Relaxed structures: In(101) on ZrO2(001) (tetragonal zirconia structure)

The metal film is strained to fit the substrate, and the learned potential PET-MAD placed it. DFT then relaxed the substrate's upper half and the film's two nearest planes, with the rest of the film rigid.

The substrate's slab alone (64 O and 32 Zr atoms), relaxed in r2SCAN+rVV10:
96
Lattice="3.5935 7.187 0 -10.7805 7.187 0 0 0 32.4803" pbc="T T F"
O -1.832 3.592 5.5
O 1.761 3.592 5.5
O -9.019 7.185 5.5
O -5.426 7.185 5.5
O -1.832 7.185 5.5
O 1.761 7.185 5.5
O -5.426 10.779 5.5
O -1.832 10.779 5.5
Zr -3.631 3.592 6.444
Zr -0.037 3.592 6.444
Zr -7.224 7.185 6.444
Zr -3.631 7.185 6.444
Zr -0.037 7.185 6.444
Zr 3.556 7.185 6.444
Zr -7.224 10.779 6.444
Zr -3.631 10.779 6.444
O -0.031 1.795 7.387
O -7.218 5.389 7.387
O -3.624 5.389 7.387
O -0.031 5.389 7.387
O -7.218 8.982 7.387
O -3.624 8.982 7.387
O -0.031 8.982 7.387
O -7.218 12.576 7.387
O -1.818 3.592 8.101
O 1.775 3.592 8.101
O -9.005 7.186 8.101
O -5.412 7.186 8.101
O -1.819 7.186 8.101
O 1.775 7.186 8.101
O -5.412 10.779 8.101
O -1.818 10.779 8.101
Zr -1.796 1.796 9.085
Zr -5.389 5.389 9.085
Zr -1.796 5.389 9.085
Zr 1.798 5.389 9.085
Zr -8.983 8.983 9.085
Zr -5.389 8.983 9.085
Zr -1.796 8.983 9.085
Zr -5.389 12.576 9.085
O 0 1.797 10.118
O -7.187 5.39 10.118
O -3.594 5.39 10.118
O 0 5.39 10.118
O -7.187 8.984 10.118
O -3.594 8.984 10.118
O 0 8.984 10.118
O -7.187 12.577 10.118
O -1.799 3.593 10.739
O 1.794 3.593 10.739
O -8.986 7.187 10.739
O -5.393 7.188 10.739
O -1.8 7.187 10.739
O 1.794 7.187 10.739
O -5.393 10.78 10.739
O -1.799 10.78 10.739
Zr -3.59 3.594 11.733
Zr 0.003 3.594 11.733
Zr -10.777 7.186 11.733
Zr -7.184 7.186 11.733
Zr -3.59 7.187 11.733
Zr 0.003 7.186 11.733
Zr -7.184 10.781 11.733
Zr -3.59 10.782 11.733
O 0.013 1.796 12.692
O -7.315 5.391 12.69
O -3.724 5.39 12.69
O -0.132 5.39 12.69
O -7.175 8.984 12.692
O -3.58 8.984 12.693
O 0.013 8.983 12.692
O -7.319 12.577 12.69
O -1.871 3.593 13.473
O 1.721 3.594 13.473
O -9.057 7.186 13.473
O -5.463 7.188 13.473
O -1.871 7.187 13.472
O 1.723 7.186 13.473
O -5.463 10.781 13.472
O -1.87 10.781 13.473
Zr -2.112 1.796 14.403
Zr -5.202 5.391 14.398
Zr -1.609 5.39 14.398
Zr 1.985 5.39 14.398
Zr -9.299 8.983 14.403
Zr -5.704 8.984 14.404
Zr -2.112 8.984 14.403
Zr -5.202 12.577 14.4
O -0.286 1.795 15.335
O -7.03 5.391 15.331
O -3.437 5.391 15.331
O 0.156 5.39 15.331
O -7.473 8.985 15.335
O -3.88 8.984 15.335
O -0.286 8.984 15.334
O -7.031 12.575 15.333

The strained film alone (48 In atoms), relaxed in r2SCAN+rVV10:
48
Lattice="3.5935 7.187 0 -10.7805 7.187 0 0 0 32.4803" pbc="T T F"
In -6.117 10.315 16.945
In -0.233 9.607 17.182
In -6.278 13.308 17.545
In -3.495 5.285 17.79
In 1.83 4.44 17.892
In -7.129 4.793 17.889
In -3.058 9.013 17.975
In 1.976 7.56 18.059
In -0.89 3.282 18.228
In -0.87 6.599 18.156
In -5.608 7.401 18.177
In -8.471 8.606 18.24
In -6.5 11.16 20.081
In -4.435 3.39 20.177
In 1.528 5.736 20.822
In -9.826 6.833 20.842
In -1.787 1.595 20.933
In 1.198 2.742 20.892
In -1.565 4.682 20.899
In -7.082 5.164 20.939
In -4.192 6.315 20.909
In -1.254 7.738 20.924
In -6.871 8.272 20.936
In -3.962 9.387 20.886
In -1.781 1.682 23.88
In 1.213 2.88 23.88
In -4.476 3.479 23.88
In -1.482 4.676 23.88
In -7.171 5.275 23.88
In 1.513 5.874 23.88
In -4.177 6.473 23.88
In -9.867 7.072 23.88
In -1.182 7.671 23.88
In -6.872 8.27 23.88
In -3.877 9.468 23.88
In -6.573 11.265 23.88
In -0.069 1.502 26.579
In -2.764 3.298 26.579
In 0.231 4.496 26.579
In -5.459 5.095 26.579
In -2.465 6.293 26.579
In -8.154 6.892 26.579
In 0.53 7.491 26.579
In -5.16 8.09 26.579
In -2.165 9.288 26.579
In -7.855 9.886 26.579
In -4.86 11.084 26.579
In -7.555 12.881 26.579

The substrate's slab alone (64 O and 32 Zr atoms), relaxed in r2SCAN+rVV10:
96
Lattice="3.5935 7.187 0 -10.7805 7.187 0 0 0 32.4803" pbc="T T F"
O -1.832 3.592 5.5
O 1.761 3.592 5.5
O -9.019 7.185 5.5
O -5.426 7.185 5.5
O -1.832 7.185 5.5
O 1.761 7.185 5.5
O -5.426 10.779 5.5
O -1.832 10.779 5.5
Zr -3.631 3.592 6.444
Zr -0.037 3.592 6.444
Zr -7.224 7.185 6.444
Zr -3.631 7.185 6.444
Zr -0.037 7.185 6.444
Zr 3.556 7.185 6.444
Zr -7.224 10.779 6.444
Zr -3.631 10.779 6.444
O -0.031 1.795 7.387
O -7.218 5.389 7.387
O -3.624 5.389 7.387
O -0.031 5.389 7.387
O -7.218 8.982 7.387
O -3.624 8.982 7.387
O -0.031 8.982 7.387
O -7.218 12.576 7.387
O -1.818 3.592 8.101
O 1.775 3.592 8.101
O -9.005 7.186 8.101
O -5.412 7.186 8.101
O -1.819 7.186 8.101
O 1.775 7.186 8.101
O -5.412 10.779 8.101
O -1.818 10.779 8.101
Zr -1.796 1.796 9.085
Zr -5.389 5.389 9.085
Zr -1.796 5.389 9.085
Zr 1.798 5.389 9.085
Zr -8.983 8.983 9.085
Zr -5.389 8.983 9.085
Zr -1.796 8.983 9.085
Zr -5.389 12.576 9.085
O 0 1.797 10.118
O -7.187 5.39 10.118
O -3.594 5.39 10.118
O 0 5.39 10.118
O -7.187 8.984 10.118
O -3.594 8.984 10.118
O 0 8.984 10.118
O -7.187 12.577 10.118
O -1.798 3.593 10.73
O 1.796 3.593 10.73
O -8.985 7.187 10.73
O -5.391 7.187 10.73
O -1.798 7.187 10.73
O 1.795 7.187 10.73
O -5.391 10.78 10.73
O -1.798 10.78 10.73
Zr -3.595 3.588 11.728
Zr -0.001 3.588 11.728
Zr -7.188 7.181 11.728
Zr -3.595 7.181 11.728
Zr -0.001 7.181 11.728
Zr -7.188 10.775 11.728
Zr -3.595 10.775 11.728
Zr -7.188 14.368 11.728
O -0.005 1.791 12.699
O -7.192 5.385 12.699
O -3.599 5.385 12.699
O -0.005 5.385 12.699
O -7.192 8.978 12.699
O -3.599 8.978 12.699
O -0.005 8.978 12.699
O -7.192 12.572 12.699
O -1.808 3.587 13.439
O 1.786 3.587 13.439
O -8.995 7.181 13.439
O -5.401 7.181 13.439
O -1.808 7.181 13.439
O 1.786 7.181 13.439
O -5.401 10.774 13.439
O -1.808 10.774 13.439
Zr -1.816 1.791 14.374
Zr -5.41 5.384 14.374
Zr -1.816 5.384 14.374
Zr 1.777 5.384 14.374
Zr -9.003 8.978 14.374
Zr -5.41 8.978 14.374
Zr -1.816 8.978 14.374
Zr -5.41 12.571 14.374
O -0.018 1.79 15.314
O -7.205 5.384 15.314
O -3.611 5.384 15.314
O -0.018 5.384 15.314
O -7.205 8.977 15.314
O -3.611 8.977 15.314
O -0.018 8.977 15.314
O -7.205 12.571 15.314

The strained film alone (48 In atoms), relaxed in r2SCAN+rVV10:
48
Lattice="3.5935 7.187 0 -10.7805 7.187 0 0 0 32.4803" pbc="T T F"
In -1.321 3.849 17.278
In 1.673 5.047 17.278
In -4.016 5.646 17.278
In -1.022 6.844 17.278
In -6.712 7.443 17.278
In 1.973 8.041 17.278
In -3.717 8.64 17.278
In -9.407 9.239 17.278
In -0.722 9.838 17.278
In -6.412 10.437 17.279
In -3.417 11.635 17.278
In -6.113 13.432 17.278
In 0.049 0.702 20.102
In -2.646 2.498 20.102
In 0.349 3.696 20.102
In -5.341 4.295 20.102
In -2.346 5.493 20.102
In -8.036 6.092 20.102
In 0.648 6.691 20.102
In -5.042 7.29 20.102
In -2.047 8.487 20.102
In -7.737 9.086 20.102
In -4.742 10.284 20.102
In -7.437 12.081 20.102
In -0.894 2.301 22.929
In -3.589 4.097 22.929
In -0.595 5.295 22.929
In -6.284 5.894 22.929
In 2.4 6.493 22.929
In -3.29 7.092 22.929
In -8.979 7.691 22.929
In -0.295 8.29 22.929
In -5.985 8.889 22.929
In -2.99 10.087 22.929
In -8.68 10.686 22.929
In -5.685 11.883 22.929
In 0.818 2.121 25.628
In -1.877 3.917 25.628
In 1.118 5.115 25.628
In -4.572 5.714 25.628
In -1.577 6.912 25.628
In -7.267 7.511 25.628
In 1.417 8.11 25.628
In -4.272 8.709 25.628
In -1.278 9.906 25.628
In -6.968 10.505 25.628
In -3.973 11.703 25.628
In -6.668 13.5 25.628
